Relaxed structures from a DFT study of these cases:
- the reaction Hf* + CH3SH(g) → Hf(SCH3)* + H* (on O) at a top Hf atom (originally bonded to 6 O) on bare monoclinic HfO2(-111)
- a top Hf atom (originally bonded to 6 O) carrying 1 SCH3 (the surface has 1 H on its O atoms) on bare monoclinic HfO2(-111)

They can include metastable forms and reference structures, such as a clean host or a free molecule. Learned potentials proposed many of the starting structures, and made any amorphous part.

A slab (CH4Hf36O72S), relaxed in r2SCAN+rVV10 with the first 36 atoms held:
114
Lattice="11.8704 0 0 -4.9449 11.0328 0 0 0 27.5" pbc="T T F"
O 7.925 3.174 6
O 2.319 6.852 6
O -3.286 10.529 6
O 10.59 0.415 6.448
O 4.985 4.093 6.448
O -0.62 7.771 6.448
O 4.385 0.5 6.553
O -1.22 4.177 6.553
O 5.045 7.855 6.553
O 8.164 0.628 6.949
Hf 9.442 2.306 6.904
O 2.559 4.306 6.949
Hf 3.837 5.984 6.904
O -3.046 7.983 6.949
Hf -1.768 9.662 6.904
O 1.771 1.988 7.136
O 8.036 5.665 7.136
O 2.431 9.343 7.136
Hf 3.791 2.556 7.16
Hf -1.815 6.234 7.16
Hf 4.451 9.911 7.16
Hf 6.25 0.095 7.445
Hf 0.579 0.316 7.425
Hf 0.645 3.773 7.445
Hf 6.844 3.994 7.425
Hf 6.91 7.45 7.445
Hf 1.239 7.671 7.425
O 5.826 2.099 7.943
O 0.221 5.776 7.943
O 6.486 9.454 7.943
O -0.571 2.208 8.154
O 5.695 5.886 8.154
O 0.089 9.564 8.154
O 8.513 3.061 8.492
O 2.908 6.738 8.492
O -2.697 10.416 8.492
O 3.736 2.893 9.128
O -1.868 6.562 9.129
O 4.39 10.258 9.133
O 6.642 0.178 9.502
O 1.031 3.855 9.501
O 7.297 7.539 9.494
O 0.231 0.275 9.734
O 6.484 3.938 9.733
O 0.89 7.62 9.732
Hf 5.504 2.019 10.043
Hf -0.118 5.696 10.03
Hf 6.139 9.387 10.02
O 4.221 0.425 10.188
O -1.391 4.106 10.227
O 4.873 7.787 10.185
Hf -0.302 2.256 10.313
Hf 5.982 5.919 10.269
Hf 0.38 9.595 10.275
Hf 8.52 3.518 10.505
Hf 2.935 7.222 10.501
Hf -2.664 10.882 10.472
O 9.642 1.673 10.569
O 4.043 5.347 10.584
O -1.567 9.027 10.569
Hf 2.774 3.764 10.728
Hf -2.84 7.434 10.73
Hf 8.358 0.099 10.776
O 8.028 5.511 11.035
O 1.769 1.829 11.054
O 2.425 9.194 11.054
O 7.227 1.928 11.296
O 1.616 5.595 11.278
O -3.986 9.289 11.267
O 4.484 2.852 11.631
O -1.075 6.577 11.631
O 5.18 10.243 11.627
O -0.23 2.699 12.345
O 6.015 6.432 12.264
O 0.395 10.065 12.287
O 8.855 3.584 12.629
O 3.217 7.235 12.616
O -2.381 10.947 12.598
O 2.422 3.667 12.83
O -3.171 7.37 12.805
O 3.058 11.029 12.865
Hf 1.474 1.721 13.227
Hf 7.666 5.47 13.317
Hf 1.993 5.665 13.33
Hf -3.579 9.355 13.32
Hf 2.089 9.137 13.351
Hf 7.656 2.025 13.478
O 6.446 3.817 13.467
Hf 4.472 3.225 13.591
Hf -1.122 6.925 13.591
Hf 5.162 10.534 13.584
O 0.29 0.106 13.74
O 0.892 7.454 13.652
O 6.394 8.798 13.813
O 5.701 1.493 13.868
O 9.72 1.475 13.935
Hf -1.335 3.522 13.913
O 0.085 5.109 13.852
Hf 5.07 7.143 13.859
Hf -0.498 10.837 13.878
O 3.866 5.269 14.217
O -1.725 8.966 14.212
O 3.253 1.674 14.315
O -2.331 5.441 14.281
O 3.945 9.007 14.324
O 6.583 6.257 14.76
O 0.998 9.952 14.78
O 0.383 2.616 14.885
H 0.206 1.986 15.59
S 8.65 2.866 15.785
H 6.774 4.285 16.398
H 8.311 5.124 16.585
C 7.804 4.172 16.729
H 7.829 3.891 17.78

A slab (CH4Hf36O72S), relaxed in r2SCAN+rVV10 with the first 36 atoms held:
114
Lattice="11.8704 0 0 -4.9449 11.0328 0 0 0 27.5" pbc="T T F"
O 7.925 3.174 6
O 2.319 6.852 6
O -3.286 10.529 6
O 10.59 0.415 6.448
O 4.985 4.093 6.448
O -0.62 7.771 6.448
O 4.385 0.5 6.553
O -1.22 4.177 6.553
O 5.045 7.855 6.553
O 8.164 0.628 6.949
Hf 9.442 2.306 6.904
O 2.559 4.306 6.949
Hf 3.837 5.984 6.904
O -3.046 7.983 6.949
Hf -1.768 9.662 6.904
O 1.771 1.988 7.136
O 8.036 5.665 7.136
O 2.431 9.343 7.136
Hf 3.791 2.556 7.16
Hf -1.815 6.234 7.16
Hf 4.451 9.911 7.16
Hf 6.25 0.095 7.445
Hf 0.579 0.316 7.425
Hf 0.645 3.773 7.445
Hf 6.844 3.994 7.425
Hf 6.91 7.45 7.445
Hf 1.239 7.671 7.425
O 5.826 2.099 7.943
O 0.221 5.776 7.943
O 6.486 9.454 7.943
O -0.571 2.208 8.154
O 5.695 5.886 8.154
O 0.089 9.564 8.154
O 8.513 3.061 8.492
O 2.908 6.738 8.492
O -2.697 10.416 8.492
O 3.739 2.892 9.128
O -1.866 6.57 9.13
O 4.386 10.251 9.134
O 6.641 0.168 9.503
O 1.031 3.865 9.498
O 7.298 7.539 9.496
O 0.22 0.266 9.736
O 6.489 3.942 9.739
O 0.895 7.624 9.727
Hf 5.508 2.02 10.041
Hf -0.122 5.695 10.03
Hf 6.141 9.385 10.022
O 4.223 0.425 10.209
O -1.394 4.111 10.207
O 4.874 7.78 10.186
Hf -0.29 2.257 10.309
Hf 5.985 5.917 10.274
Hf 0.364 9.595 10.271
Hf 8.528 3.521 10.517
Hf 2.942 7.195 10.474
Hf -2.681 10.903 10.486
O 9.646 1.669 10.567
O 4.041 5.345 10.586
O -1.57 9.03 10.558
Hf 2.762 3.743 10.736
Hf -2.837 7.439 10.734
Hf 8.365 0.113 10.769
O 1.76 1.84 11.038
O 8.035 5.518 11.043
O 2.429 9.178 11.061
O 7.228 1.921 11.284
O 1.615 5.602 11.281
O -3.988 9.284 11.276
O 4.489 2.854 11.628
O -1.057 6.597 11.634
O 5.158 10.219 11.629
O -0.262 2.745 12.309
O 6.023 6.419 12.275
O 0.407 10.018 12.314
O 8.829 3.587 12.634
O 3.201 7.258 12.605
O -2.337 10.904 12.591
O 2.435 3.689 12.832
O -3.151 7.372 12.822
O 3.034 11.005 12.866
Hf 2.174 9.074 13.222
Hf 7.697 5.44 13.32
Hf 1.995 5.673 13.335
Hf -3.579 9.351 13.33
Hf 1.345 1.829 13.37
Hf 7.658 2.025 13.477
O 6.433 3.802 13.502
O 0.271 0.087 13.625
Hf 4.467 3.213 13.584
Hf -1.115 6.913 13.599
Hf 5.167 10.533 13.584
O 5.688 1.434 13.818
O 0.089 5.168 13.83
O 0.921 7.504 13.757
Hf -0.609 10.881 13.79
O 9.7 1.461 13.903
Hf 5.104 7.118 13.881
O 6.402 8.794 13.858
Hf -1.272 3.479 13.985
O 3.869 5.287 14.217
O 3.255 1.667 14.299
O -2.319 5.445 14.307
O -1.701 9.001 14.258
O 3.932 8.99 14.319
O 0.337 2.641 14.812
O 6.606 6.24 14.77
O 0.999 9.965 14.876
H 0.774 9.255 15.485
S 8.582 2.813 15.788
H 6.671 4.215 16.343
H 8.195 5.043 16.637
C 7.682 4.088 16.724
H 7.652 3.777 17.766

A slab (CH4Hf36O72S), relaxed in r2SCAN+rVV10 with the first 36 atoms held:
114
Lattice="11.8704 0 0 -4.9449 11.0328 0 0 0 27.5" pbc="T T F"
O 7.925 3.174 6
O 2.319 6.852 6
O -3.286 10.529 6
O 10.59 0.415 6.448
O 4.985 4.093 6.448
O -0.62 7.771 6.448
O 4.385 0.5 6.553
O -1.22 4.177 6.553
O 5.045 7.855 6.553
O 8.164 0.628 6.949
Hf 9.442 2.306 6.904
O 2.559 4.306 6.949
Hf 3.837 5.984 6.904
O -3.046 7.983 6.949
Hf -1.768 9.662 6.904
O 1.771 1.988 7.136
O 8.036 5.665 7.136
O 2.431 9.343 7.136
Hf 3.791 2.556 7.16
Hf -1.815 6.234 7.16
Hf 4.451 9.911 7.16
Hf 6.25 0.095 7.445
Hf 0.579 0.316 7.425
Hf 0.645 3.773 7.445
Hf 6.844 3.994 7.425
Hf 6.91 7.45 7.445
Hf 1.239 7.671 7.425
O 5.826 2.099 7.943
O 0.221 5.776 7.943
O 6.486 9.454 7.943
O -0.571 2.208 8.154
O 5.695 5.886 8.154
O 0.089 9.564 8.154
O 8.513 3.061 8.492
O 2.908 6.738 8.492
O -2.697 10.416 8.492
O 3.741 2.902 9.128
O -1.871 6.564 9.128
O 4.389 10.249 9.134
O 6.643 0.179 9.501
O 1.032 3.864 9.499
O 7.295 7.529 9.497
O 0.227 0.271 9.741
O 6.492 3.945 9.731
O 0.884 7.618 9.728
Hf 5.505 2.021 10.041
Hf -0.122 5.693 10.031
Hf 6.143 9.387 10.018
O 4.22 0.432 10.182
O -1.393 4.103 10.204
O 4.876 7.779 10.203
Hf -0.286 2.254 10.313
Hf 5.968 5.917 10.273
Hf 0.378 9.6 10.27
Hf 8.535 3.496 10.492
Hf 2.925 7.219 10.488
Hf -2.669 10.909 10.497
O 9.648 1.662 10.569
O 4.037 5.351 10.581
O -1.565 9.028 10.569
Hf 2.766 3.75 10.737
Hf -2.83 7.452 10.721
Hf 8.355 0.094 10.777
O 1.771 1.847 11.044
O 8.032 5.499 11.049
O 2.417 9.191 11.048
O 7.231 1.93 11.287
O 1.611 5.601 11.284
O -3.987 9.281 11.264
O 4.503 2.871 11.631
O -1.09 6.568 11.631
O 5.168 10.21 11.633
O -0.242 2.743 12.316
O 6.022 6.386 12.309
O 0.391 10.087 12.277
O 8.842 3.6 12.627
O 3.238 7.235 12.6
O -2.359 10.921 12.605
O 2.449 3.698 12.843
O -3.187 7.353 12.801
O 3.052 11.031 12.861
Hf 7.776 5.385 13.205
Hf 1.982 5.675 13.333
Hf 2.055 9.173 13.348
Hf -3.577 9.354 13.312
Hf 1.389 1.796 13.359
Hf 7.671 2.032 13.479
O 6.456 3.857 13.542
O 0.262 0.072 13.642
Hf 4.479 3.222 13.589
Hf -1.125 6.929 13.594
O 0.89 7.48 13.597
Hf 5.17 10.531 13.583
O 5.703 1.501 13.818
Hf 4.983 7.162 13.804
O 9.715 1.462 13.896
O 0.087 5.168 13.885
O 6.403 8.749 13.895
Hf -0.529 10.869 13.858
Hf -1.223 3.457 14.002
O 3.885 5.336 14.243
O -1.739 8.948 14.222
O 3.276 1.689 14.316
O -2.35 5.452 14.314
O 3.936 8.984 14.301
O 0.367 2.611 14.811
O 0.974 9.971 14.773
O 6.615 6.236 14.86
H 7.111 6.783 15.475
S 8.627 2.781 15.794
H 6.757 4.228 16.368
C 7.751 4.04 16.769
H 8.32 4.969 16.752
H 7.676 3.683 17.795

A slab (CH4Hf36O72S), relaxed in r2SCAN+rVV10 with the first 36 atoms held:
114
Lattice="11.8704 0 0 -4.9449 11.0328 0 0 0 27.5" pbc="T T F"
O 7.925 3.174 6
O 2.319 6.852 6
O -3.286 10.529 6
O 10.59 0.415 6.448
O 4.985 4.093 6.448
O -0.62 7.771 6.448
O 4.385 0.5 6.553
O -1.22 4.177 6.553
O 5.045 7.855 6.553
O 8.164 0.628 6.949
Hf 9.442 2.306 6.904
O 2.559 4.306 6.949
Hf 3.837 5.984 6.904
O -3.046 7.983 6.949
Hf -1.768 9.662 6.904
O 1.771 1.988 7.136
O 8.036 5.665 7.136
O 2.431 9.343 7.136
Hf 3.791 2.556 7.16
Hf -1.815 6.234 7.16
Hf 4.451 9.911 7.16
Hf 6.25 0.095 7.445
Hf 0.579 0.316 7.425
Hf 0.645 3.773 7.445
Hf 6.844 3.994 7.425
Hf 6.91 7.45 7.445
Hf 1.239 7.671 7.425
O 5.826 2.099 7.943
O 0.221 5.776 7.943
O 6.486 9.454 7.943
O -0.571 2.208 8.154
O 5.695 5.886 8.154
O 0.089 9.564 8.154
O 8.513 3.061 8.492
O 2.908 6.738 8.492
O -2.697 10.416 8.492
O 3.739 2.901 9.125
O -1.866 6.569 9.129
O 4.392 10.259 9.132
O 6.643 0.18 9.502
O 1.03 3.857 9.501
O 7.3 7.542 9.493
O 0.231 0.275 9.734
O 6.483 3.939 9.735
O 0.892 7.624 9.732
Hf 5.502 2.02 10.042
Hf -0.118 5.699 10.03
Hf 6.142 9.386 10.019
O 4.218 0.424 10.17
O -1.391 4.108 10.22
O 4.87 7.788 10.17
Hf -0.303 2.257 10.311
Hf 5.984 5.922 10.272
Hf 0.379 9.599 10.274
Hf 8.519 3.524 10.504
Hf 2.937 7.225 10.501
Hf -2.664 10.884 10.47
O 9.643 1.674 10.569
O 4.049 5.348 10.602
O -1.563 9.029 10.578
Hf 2.774 3.765 10.725
Hf -2.84 7.435 10.734
Hf 8.361 0.1 10.772
O 1.765 1.832 11.049
O 8.03 5.516 11.031
O 2.424 9.197 11.058
O 7.229 1.926 11.296
O 1.617 5.6 11.275
O -3.984 9.29 11.271
O 4.458 2.82 11.627
O -1.074 6.576 11.632
O 5.181 10.238 11.627
O -0.227 2.704 12.345
O 6.033 6.49 12.254
O 0.408 10.103 12.284
O 8.874 3.579 12.618
O 3.219 7.247 12.618
O -2.374 10.955 12.593
O 2.422 3.674 12.827
O -3.164 7.374 12.814
O 8.011 0.012 12.863
Hf 1.486 1.727 13.219
O 6.424 3.838 13.3
Hf 7.657 5.476 13.319
Hf 1.992 5.673 13.326
Hf 2.096 9.146 13.344
Hf -3.571 9.362 13.324
Hf 7.658 2.045 13.453
Hf 4.477 3.248 13.58
Hf -1.122 6.919 13.593
O 0.89 7.467 13.642
Hf 5.171 10.545 13.581
O 0.299 0.115 13.734
O 6.406 8.81 13.844
O 5.722 1.532 13.919
Hf -1.332 3.507 13.912
O 0.09 5.113 13.858
Hf 5.076 7.157 13.856
Hf -0.49 10.854 13.879
O 9.73 1.476 13.951
O 3.868 5.275 14.202
O -1.71 8.983 14.207
O 3.262 1.678 14.306
O -2.332 5.425 14.262
O 3.946 9.024 14.325
O 6.563 6.233 14.757
O 1.013 9.974 14.781
O 0.39 2.615 14.89
H 0.243 1.966 15.583
H 7.676 0.849 15.821
S 8.458 3.216 15.756
C 8.297 1.521 16.433
H 9.275 1.06 16.561
H 7.798 1.6 17.397
